Relaxed structures from a DFT study of Y on B's site at the coherent twin boundary on (111) in BN (F-43m)

They can include metastable forms and reference structures, such as a clean host or a free molecule. Learned potentials proposed many of the starting structures, and made any amorphous part.

A guest at one site (B191N192Y), relaxed in r2SCAN:
384
Lattice="7.6573 -4.4209 0 0 8.8419 0 0 0 33.382" pbc="T T T"
N 6.38 -2.21 1.516
N 0.003 0.001 1.511
N 2.552 0 1.516
N 5.102 0.001 1.511
N 7.656 0 1.516
N 1.277 2.21 1.516
N 3.828 2.21 1.516
N 6.382 2.211 1.516
N 2.552 4.418 1.511
N 5.106 4.421 1.516
N 1.276 6.63 1.516
N 3.829 6.63 1.516
B 5.105 -2.948 2.036
B 1.277 -0.737 2.033
B 3.828 -0.737 2.033
B 6.375 -0.734 2.03
B 0.001 1.473 2.033
B 2.552 1.473 2.037
B 5.104 1.473 2.033
B 1.277 3.683 2.033
B 3.828 3.683 2.033
B 6.387 3.687 2.03
B 0 5.894 2.036
B 2.552 5.887 2.03
N 5.105 -2.948 3.598
N 1.278 -0.739 3.592
N 3.826 -0.739 3.592
N 6.368 -0.73 3.583
N 0 1.476 3.592
N 2.552 1.473 3.602
N 5.105 1.476 3.592
N 1.274 3.683 3.592
N 3.831 3.683 3.592
N 6.394 3.691 3.583
N 0 5.894 3.598
N 2.552 5.88 3.583
B 6.387 -3.679 4.114
B 5.098 -1.472 4.114
B 7.637 -1.462 4.094
B 1.277 0.737 4.12
B 3.828 0.737 4.12
B 6.375 0.742 4.114
B 2.552 2.946 4.12
B 5.125 2.959 4.094
B 1.275 5.15 4.114
B 3.83 5.15 4.114
B 2.552 7.344 4.094
B 0.007 7.37 4.114
N 7.613 -1.448 5.627
N 5.149 2.973 5.627
N 2.552 7.317 5.627
N 6.389 -3.673 5.682
N 5.091 -1.473 5.682
N 1.273 0.735 5.69
N 3.831 0.735 5.69
N 6.373 0.748 5.682
N 2.552 2.95 5.69
N 1.27 5.145 5.682
N 3.835 5.145 5.682
N 0.014 7.369 5.682
B 6.358 -2.197 6.197
B 2.552 -0.082 6.167
B 0.008 0.004 6.209
B 5.097 0.004 6.209
B 7.633 0.013 6.197
B 6.404 2.224 6.197
B 1.205 2.251 6.167
B 3.9 2.251 6.167
B 2.552 4.412 6.209
B 5.129 4.434 6.197
B 1.277 6.604 6.197
B 3.828 6.604 6.197
N 2.552 -0.365 7.642
N 0.961 2.392 7.642
N 4.144 2.392 7.642
N 6.313 -2.189 7.783
N 0.021 0.012 7.779
N 5.084 0.012 7.779
N 7.604 0.048 7.783
N 6.45 2.232 7.783
N 2.552 4.396 7.779
N 5.158 4.469 7.783
N 1.261 6.561 7.783
N 3.844 6.561 7.783
B 5.105 -2.948 8.312
B 7.578 -2.896 8.282
B 3.824 -0.832 8.282
B 6.35 -0.719 8.313
B 5.184 1.525 8.282
B 1.192 3.727 8.282
B 3.913 3.727 8.282
B 6.412 3.702 8.313
B 0 5.894 8.312
B 2.552 5.859 8.313
B 1.281 8.01 8.282
Y 2.552 1.473 8.394
N 5.105 -2.948 9.909
N 1.288 -0.735 9.907
N 3.817 -0.735 9.907
N 6.373 -0.732 9.902
N 0.008 1.482 9.907
N 5.097 1.482 9.907
N 1.272 3.673 9.907
N 3.833 3.673 9.907
N 6.389 3.689 9.902
N 0 5.894 9.909
N 2.552 5.885 9.902
B 6.378 -2.205 10.436
B 0.005 0.003 10.426
B 5.1 0.003 10.426
B 7.651 -0.001 10.436
N 2.552 1.473 10.359
B 6.384 2.216 10.436
B 2.552 4.415 10.426
B 5.111 4.42 10.436
B 1.28 6.626 10.436
B 3.825 6.626 10.436
B 2.552 -0.02 10.556
B 1.259 2.22 10.556
B 3.845 2.22 10.556
N 6.376 -2.206 12.007
N 0.004 0.002 12.003
N 5.101 0.002 12.003
N 7.65 0.002 12.007
N 6.386 2.215 12.007
N 2.552 4.416 12.003
N 5.112 4.422 12.007
N 1.278 6.624 12.007
N 3.827 6.624 12.007
N 2.552 -0.046 12.089
N 1.236 2.233 12.089
N 3.868 2.233 12.089
B 6.383 -3.68 12.526
B 5.1 -1.475 12.526
B 6.379 0.741 12.526
B 1.273 5.154 12.526
B 3.831 5.154 12.526
B 0.005 7.367 12.526
B 7.637 -1.462 12.564
B 1.268 0.731 12.567
B 3.837 0.731 12.567
B 2.552 2.957 12.567
B 5.125 2.958 12.564
B 2.552 7.345 12.564
N 6.383 -3.682 14.094
N 5.102 -1.473 14.094
N 7.643 -1.466 14.116
N 1.272 0.734 14.115
N 3.833 0.734 14.115
N 6.379 0.739 14.094
N 2.552 2.952 14.115
N 5.119 2.955 14.116
N 1.275 5.154 14.094
N 3.83 5.154 14.094
N 0.003 7.368 14.094
N 2.552 7.352 14.116
B 5.105 -2.948 14.613
B 7.652 -2.945 14.626
B 3.829 -0.743 14.626
B 6.374 -0.733 14.623
B 2.552 1.473 14.629
B 5.11 1.476 14.626
B 1.271 3.687 14.626
B 3.834 3.687 14.626
B 6.388 3.688 14.623
B 0 5.894 14.613
B 2.552 5.887 14.623
B 1.276 8.099 14.626
N 5.105 -2.948 16.177
N 7.655 -2.947 16.184
N 3.829 -0.739 16.184
N 6.376 -0.734 16.182
N 2.552 1.473 16.184
N 5.107 1.474 16.184
N 1.274 3.685 16.184
N 3.831 3.685 16.184
N 6.386 3.686 16.182
N 0 5.894 16.177
N 2.552 5.889 16.182
N 1.276 8.102 16.184
B 6.379 -2.21 16.7
B 0.001 0 16.703
B 2.552 -0.002 16.702
B 5.104 0 16.703
B 7.655 0.001 16.7
B 1.275 2.211 16.702
B 3.83 2.211 16.702
B 6.383 2.211 16.7
B 2.552 4.42 16.703
B 5.107 4.422 16.7
B 1.276 6.629 16.7
B 3.829 6.629 16.7
N 6.38 -2.21 18.259
N 0.001 0 18.261
N 2.552 -0.001 18.26
N 5.104 0 18.261
N 7.656 0 18.259
N 1.276 2.21 18.26
N 3.829 2.21 18.26
N 6.382 2.211 18.259
N 2.552 4.42 18.261
N 5.106 4.421 18.259
N 1.276 6.63 18.259
N 3.829 6.63 18.259
B 6.381 -3.684 18.778
B 5.104 -1.474 18.778
B 1.276 0.737 18.779
B 3.829 0.737 18.779
B 6.381 0.737 18.778
B -0.001 2.947 18.778
B 2.552 2.947 18.779
B 5.106 2.947 18.778
B 1.276 5.157 18.778
B 3.829 5.157 18.778
B 0 7.368 18.778
B 2.552 7.367 18.778
N 6.381 -3.684 20.337
N 2.552 -1.474 20.337
N 5.105 -1.474 20.337
N 1.276 0.737 20.337
N 3.829 0.737 20.337
N 6.381 0.737 20.337
N 0 2.947 20.337
N 2.552 2.947 20.337
N 5.105 2.947 20.337
N 1.276 5.157 20.337
N 3.829 5.157 20.337
N 0 7.368 20.337
B 5.105 -2.948 20.856
B 1.276 -0.737 20.856
B 3.829 -0.737 20.856
B 6.381 -0.737 20.856
B 0 1.473 20.856
B 2.552 1.473 20.856
B 5.105 1.473 20.856
B 1.276 3.684 20.856
B 3.829 3.684 20.856
B 6.381 3.684 20.856
B 0 5.894 20.856
B 2.552 5.894 20.856
N 5.105 -2.948 22.414
N 1.276 -0.737 22.414
N 3.829 -0.737 22.414
N 6.381 -0.737 22.414
N 0 1.473 22.414
N 2.552 1.473 22.415
N 5.105 1.473 22.414
N 1.276 3.684 22.414
N 3.829 3.684 22.414
N 6.381 3.684 22.414
N 0 5.894 22.414
N 2.552 5.894 22.414
B 3.829 -2.211 22.933
B 6.381 -2.211 22.933
B 0 0 22.933
B 2.552 0 22.933
B 5.105 0 22.933
B 1.276 2.21 22.933
B 3.829 2.21 22.933
B 6.381 2.21 22.933
B 0 4.421 22.933
B 2.552 4.421 22.933
B 5.105 4.421 22.933
B 1.276 6.631 22.933
N 3.829 -2.211 24.491
N 6.381 -2.211 24.491
N 0 0 24.491
N 2.552 0 24.491
N 5.105 0 24.491
N 1.276 2.21 24.491
N 3.829 2.21 24.491
N 6.381 2.21 24.491
N 0 4.421 24.491
N 2.552 4.421 24.491
N 5.105 4.421 24.491
N 1.276 6.631 24.491
B 6.381 -3.684 25.014
B 2.552 -1.474 25.014
B 5.105 -1.474 25.014
B 1.276 0.737 25.014
B 3.829 0.737 25.014
B 6.381 0.737 25.014
B 0 2.947 25.014
B 2.552 2.947 25.014
B 5.105 2.947 25.014
B 1.276 5.157 25.014
B 3.829 5.157 25.014
B 0 7.368 25.014
N 6.381 -3.684 26.585
N 2.552 -1.474 26.585
N 5.105 -1.474 26.585
N 1.276 0.737 26.585
N 3.829 0.737 26.585
N 6.381 0.737 26.585
N 0 2.947 26.585
N 2.552 2.947 26.585
N 5.105 2.947 26.585
N 1.276 5.157 26.585
N 3.829 5.157 26.585
N 0 7.368 26.585
B 3.829 -2.211 27.107
B 6.381 -2.211 27.107
B 0 0 27.107
B 2.552 0 27.107
B 5.105 0 27.107
B 1.276 2.21 27.107
B 3.829 2.21 27.107
B 6.381 2.21 27.107
B 0 4.421 27.107
B 2.552 4.421 27.107
B 5.105 4.421 27.107
B 1.276 6.631 27.107
N 3.829 -2.211 28.664
N 6.381 -2.211 28.664
N 0 0 28.665
N 2.552 0 28.664
N 5.105 0 28.665
N 1.276 2.21 28.664
N 3.829 2.21 28.664
N 6.381 2.21 28.664
N 0 4.421 28.664
N 2.552 4.421 28.665
N 5.105 4.421 28.664
N 1.276 6.631 28.664
B 5.105 -2.948 29.183
B 1.276 -0.737 29.183
B 3.829 -0.737 29.183
B 6.381 -0.737 29.183
B 0 1.473 29.183
B 2.552 1.473 29.183
B 5.105 1.473 29.183
B 1.276 3.684 29.183
B 3.829 3.684 29.183
B 6.381 3.684 29.183
B 0 5.894 29.183
B 2.552 5.894 29.183
N 5.105 -2.948 30.742
N 1.276 -0.737 30.742
N 3.829 -0.737 30.742
N 6.381 -0.737 30.742
N 0 1.473 30.742
N 2.552 1.473 30.741
N 5.105 1.473 30.742
N 1.276 3.684 30.742
N 3.829 3.684 30.742
N 6.381 3.684 30.742
N 0 5.894 30.742
N 2.552 5.894 30.742
B 6.381 -3.684 31.261
B 2.552 -1.474 31.261
B 5.105 -1.474 31.261
B 1.277 0.737 31.26
B 3.828 0.737 31.26
B 6.381 0.737 31.261
B 0 2.947 31.261
B 2.552 2.947 31.26
B 5.105 2.947 31.261
B 1.276 5.157 31.261
B 3.829 5.157 31.261
B 0 7.368 31.261
N 6.381 -3.684 32.819
N 2.552 -1.474 32.82
N 5.105 -1.474 32.819
N 1.277 0.737 32.818
N 3.828 0.737 32.818
N 6.381 0.737 32.819
N 0 2.947 32.82
N 2.552 2.946 32.818
N 5.105 2.947 32.82
N 1.276 5.157 32.819
N 3.829 5.157 32.819
N 0 7.368 32.819
B 3.829 -2.211 33.338
B 6.381 -2.211 33.338
B 0.001 0 33.336
B 2.552 0 33.338
B 5.104 0 33.336
B 1.277 2.21 33.338
B 3.828 2.21 33.338
B 6.381 2.21 33.338
B 0 4.421 33.338
B 2.552 4.419 33.336
B 5.105 4.421 33.338
B 1.276 6.631 33.338

A guest at one site (B191N192Y), relaxed in r2SCAN:
384
Lattice="7.6573 -4.4209 0 0 8.8419 0 0 0 33.382" pbc="T T T"
N 3.829 -2.211 1.525
N 6.381 -2.211 1.526
N 0 0 1.527
N 2.552 0 1.526
N 5.105 0 1.524
N 1.276 2.21 1.526
N 3.828 2.21 1.525
N 6.381 2.211 1.526
N 0 4.421 1.525
N 2.552 4.421 1.524
N 5.106 4.421 1.526
N 1.276 6.632 1.526
B 5.106 -2.948 2.045
B 1.276 -0.737 2.046
B 3.828 -0.737 2.043
B 6.381 -0.737 2.043
B 0 1.473 2.046
B 2.551 1.473 2.045
B 5.105 1.474 2.043
B 1.276 3.684 2.043
B 3.829 3.684 2.043
B 6.382 3.684 2.046
B 0 5.896 2.045
B 2.552 5.895 2.043
N 5.106 -2.948 3.605
N 1.275 -0.736 3.607
N 3.828 -0.736 3.601
N 6.381 -0.738 3.601
N 0 1.473 3.607
N 2.551 1.473 3.605
N 5.106 1.474 3.601
N 1.276 3.683 3.601
N 3.829 3.685 3.601
N 6.382 3.684 3.607
N 0 5.896 3.605
N 2.552 5.895 3.601
B 6.383 -3.685 4.129
B 2.553 -1.474 4.122
B 5.103 -1.473 4.119
B 1.274 0.735 4.129
B 3.83 0.738 4.119
B 6.381 0.735 4.119
B 0 2.948 4.122
B 2.554 2.948 4.119
B 5.104 2.947 4.122
B 1.276 5.156 4.119
B 3.827 5.159 4.119
B 0 7.371 4.129
N 6.381 -3.684 5.695
N 2.554 -1.475 5.68
N 5.1 -1.471 5.676
N 1.276 0.737 5.695
N 3.833 0.74 5.676
N 6.381 0.731 5.676
N 0 2.949 5.68
N 2.557 2.95 5.676
N 5.103 2.946 5.68
N 1.276 5.152 5.676
N 3.824 5.161 5.676
N 0 7.369 5.695
B 3.827 -2.21 6.201
B 6.373 -2.203 6.195
B 0 0 6.237
B 2.563 0.003 6.195
B 5.105 0 6.196
B 1.285 2.218 6.195
B 3.83 2.211 6.201
B 6.378 2.199 6.195
B 0 4.419 6.201
B 2.552 4.421 6.196
B 5.094 4.424 6.195
B 1.279 6.62 6.195
N 6.363 -2.186 7.741
N 2.583 0.004 7.741
N 1.295 2.235 7.741
N 6.369 2.182 7.741
N 5.075 4.425 7.741
N 1.288 6.603 7.741
N 3.832 -2.212 7.771
N 0 0 7.837
N 5.105 0 7.76
N 3.825 2.209 7.771
N 0 4.425 7.771
N 2.552 4.421 7.76
B 5.107 -2.949 8.285
B 1.372 -0.792 8.267
B 3.853 -0.741 8.295
B 6.373 -0.714 8.295
B 2.55 1.472 8.285
B 5.089 1.455 8.295
B 0 1.584 8.267
B 6.285 3.629 8.267
B 1.284 3.707 8.295
B 3.804 3.679 8.295
B 0 5.897 8.285
B 2.569 5.876 8.295
N 1.626 -0.939 9.732
N 0 1.878 9.732
N 6.031 3.482 9.732
N 5.13 -2.962 9.87
N 3.905 -0.755 9.891
N 6.358 -0.662 9.891
N 5.051 1.416 9.891
N 2.527 1.459 9.87
N 3.752 3.666 9.891
N 1.299 3.759 9.891
N 2.606 5.837 9.891
N 0 5.924 9.87
B 3.86 -2.229 10.412
B 6.378 -2.113 10.386
Y 0 0 10.403
B 2.639 -0.046 10.386
B 5.105 0 10.424
B 3.797 2.192 10.412
B 6.298 2.158 10.386
B 1.28 2.308 10.386
B 2.552 4.421 10.424
B 5.018 4.375 10.386
B 0 4.457 10.412
B 1.359 6.579 10.386
N 3.84 -2.217 11.987
N 6.393 -2.209 11.988
N 2.548 -0.011 11.988
N 5.105 0 12
N 1.264 2.212 11.988
N 3.817 2.204 11.987
N 6.374 2.22 11.988
N 0 4.434 11.987
N 2.552 4.421 12
N 5.109 4.41 11.988
N 1.284 6.641 11.988
N 0 0 12.398
B 2.558 -1.477 12.516
B 5.108 -1.475 12.519
B 3.826 0.735 12.519
B 6.38 0.74 12.519
B 2.55 2.946 12.519
B 5.099 2.944 12.516
B 0 2.954 12.516
B 1.277 5.161 12.519
B 3.831 5.156 12.519
B 6.373 -3.68 12.618
B 1.284 0.741 12.618
B 0 7.359 12.618
N 2.554 -1.475 14.088
N 5.102 -1.473 14.09
N 3.831 0.739 14.09
N 6.382 0.734 14.09
N 0 2.948 14.088
N 2.555 2.948 14.09
N 5.104 2.946 14.088
N 1.276 5.155 14.09
N 3.827 5.159 14.09
N 6.345 -3.663 14.157
N 1.312 0.758 14.157
N 0 7.326 14.157
B 5.089 -2.938 14.641
B 1.285 -0.742 14.642
B 3.829 -0.735 14.61
B 6.379 -0.738 14.61
B 0 1.483 14.642
B 2.568 1.483 14.641
B 5.107 1.472 14.61
B 1.278 3.683 14.61
B 3.828 3.686 14.61
B 6.373 3.679 14.642
B 0 5.876 14.641
B 2.551 5.893 14.61
N 5.093 -2.941 16.195
N 1.28 -0.739 16.192
N 3.828 -0.735 16.177
N 6.38 -0.739 16.177
N 0 1.478 16.192
N 2.564 1.48 16.195
N 5.107 1.473 16.177
N 1.277 3.682 16.177
N 3.83 3.686 16.177
N 6.377 3.682 16.192
N 0 5.881 16.195
N 2.551 5.894 16.177
B 3.823 -2.208 16.705
B 6.377 -2.208 16.706
B 0 0 16.707
B 2.557 0.002 16.706
B 5.105 0 16.696
B 1.28 2.213 16.706
B 3.834 2.213 16.705
B 6.381 2.205 16.706
B 0 4.415 16.705
B 2.552 4.421 16.696
B 5.1 4.423 16.706
B 1.277 6.626 16.706
N 3.825 -2.208 18.264
N 6.38 -2.209 18.264
N 0 0 18.264
N 2.554 0.001 18.264
N 5.105 0 18.259
N 1.278 2.211 18.264
N 3.832 2.212 18.264
N 6.381 2.209 18.264
N 0 4.417 18.264
N 2.552 4.421 18.259
N 5.103 4.421 18.264
N 1.276 6.629 18.264
B 6.38 -3.684 18.782
B 2.552 -1.473 18.784
B 5.103 -1.473 18.782
B 1.277 0.737 18.782
B 3.83 0.738 18.782
B 6.381 0.735 18.782
B 0 2.946 18.784
B 2.554 2.948 18.782
B 5.105 2.948 18.784
B 1.276 5.156 18.782
B 3.827 5.159 18.782
B 0 7.367 18.782
N 6.381 -3.684 20.342
N 2.552 -1.473 20.342
N 5.104 -1.473 20.341
N 1.276 0.737 20.342
N 3.829 0.737 20.341
N 6.381 0.736 20.341
N 0 2.947 20.342
N 2.553 2.948 20.341
N 5.105 2.948 20.342
N 1.276 5.157 20.341
N 3.828 5.158 20.341
N 0 7.368 20.342
B 5.104 -2.947 20.86
B 1.276 -0.737 20.861
B 3.828 -0.737 20.861
B 6.381 -0.737 20.861
B 0 1.473 20.861
B 2.553 1.474 20.86
B 5.105 1.474 20.861
B 1.276 3.684 20.861
B 3.829 3.684 20.861
B 6.381 3.684 20.861
B 0 5.894 20.86
B 2.552 5.894 20.861
N 5.105 -2.947 22.42
N 1.276 -0.737 22.42
N 3.829 -0.737 22.42
N 6.381 -0.737 22.42
N 0 1.473 22.42
N 2.553 1.474 22.42
N 5.105 1.474 22.42
N 1.276 3.684 22.42
N 3.829 3.684 22.42
N 6.381 3.684 22.42
N 0 5.894 22.42
N 2.552 5.894 22.42
B 3.828 -2.21 22.938
B 6.381 -2.211 22.938
B 0 0 22.939
B 2.552 0 22.938
B 5.105 0 22.939
B 1.276 2.21 22.938
B 3.829 2.21 22.938
B 6.381 2.21 22.938
B 0 4.421 22.938
B 2.552 4.421 22.939
B 5.105 4.421 22.938
B 1.276 6.631 22.938
N 3.829 -2.211 24.497
N 6.381 -2.211 24.497
N 0 0 24.498
N 2.552 0 24.497
N 5.105 0 24.497
N 1.276 2.21 24.497
N 3.829 2.21 24.497
N 6.381 2.21 24.497
N 0 4.421 24.497
N 2.552 4.421 24.497
N 5.105 4.421 24.497
N 1.276 6.631 24.497
B 6.381 -3.684 25.021
B 2.552 -1.474 25.021
B 5.105 -1.474 25.021
B 1.276 0.737 25.021
B 3.829 0.737 25.021
B 6.381 0.737 25.021
B 0 2.947 25.021
B 2.552 2.947 25.021
B 5.105 2.947 25.021
B 1.276 5.158 25.021
B 3.829 5.158 25.021
B 0 7.368 25.021
N 6.381 -3.684 26.593
N 2.552 -1.474 26.593
N 5.105 -1.474 26.593
N 1.276 0.737 26.593
N 3.829 0.737 26.593
N 6.381 0.737 26.593
N 0 2.947 26.593
N 2.552 2.947 26.593
N 5.105 2.947 26.593
N 1.276 5.158 26.593
N 3.829 5.158 26.593
N 0 7.368 26.593
B 3.829 -2.211 27.114
B 6.381 -2.211 27.114
B 0 0 27.114
B 2.552 0 27.114
B 5.105 0 27.114
B 1.276 2.21 27.114
B 3.829 2.21 27.114
B 6.381 2.21 27.114
B 0 4.421 27.114
B 2.552 4.421 27.114
B 5.105 4.421 27.114
B 1.276 6.631 27.114
N 3.829 -2.211 28.672
N 6.381 -2.21 28.673
N 0 0 28.673
N 2.552 0 28.673
N 5.105 0 28.673
N 1.276 2.21 28.673
N 3.829 2.21 28.672
N 6.381 2.21 28.673
N 0 4.421 28.672
N 2.552 4.421 28.673
N 5.105 4.421 28.673
N 1.276 6.631 28.673
B 5.105 -2.947 29.192
B 1.276 -0.737 29.192
B 3.829 -0.737 29.192
B 6.381 -0.737 29.192
B 0 1.474 29.192
B 2.552 1.474 29.192
B 5.105 1.474 29.192
B 1.276 3.684 29.192
B 3.829 3.684 29.192
B 6.381 3.684 29.192
B 0 5.895 29.192
B 2.552 5.895 29.192
N 5.105 -2.947 30.751
N 1.276 -0.737 30.751
N 3.829 -0.737 30.751
N 6.381 -0.737 30.751
N 0 1.474 30.751
N 2.552 1.474 30.751
N 5.105 1.474 30.751
N 1.276 3.684 30.751
N 3.829 3.684 30.751
N 6.381 3.684 30.751
N 0 5.895 30.751
N 2.552 5.895 30.751
B 6.381 -3.684 31.27
B 2.552 -1.474 31.27
B 5.105 -1.474 31.27
B 1.276 0.737 31.27
B 3.828 0.737 31.27
B 6.381 0.737 31.27
B 0 2.947 31.27
B 2.552 2.947 31.27
B 5.105 2.947 31.27
B 1.276 5.158 31.27
B 3.829 5.158 31.27
B 0 7.368 31.27
N 6.381 -3.684 32.829
N 2.552 -1.474 32.829
N 5.105 -1.474 32.829
N 1.276 0.737 32.829
N 3.828 0.737 32.829
N 6.381 0.737 32.829
N 0 2.947 32.829
N 2.552 2.947 32.829
N 5.105 2.947 32.829
N 1.276 5.158 32.829
N 3.829 5.158 32.829
N 0 7.368 32.829
B 3.829 -2.211 33.348
B 6.381 -2.211 33.348
B 0 0 33.348
B 2.552 0 33.348
B 5.105 0 33.348
B 1.276 2.21 33.348
B 3.828 2.21 33.348
B 6.381 2.211 33.348
B 0 4.421 33.348
B 2.552 4.421 33.348
B 5.105 4.421 33.348
B 1.276 6.632 33.348
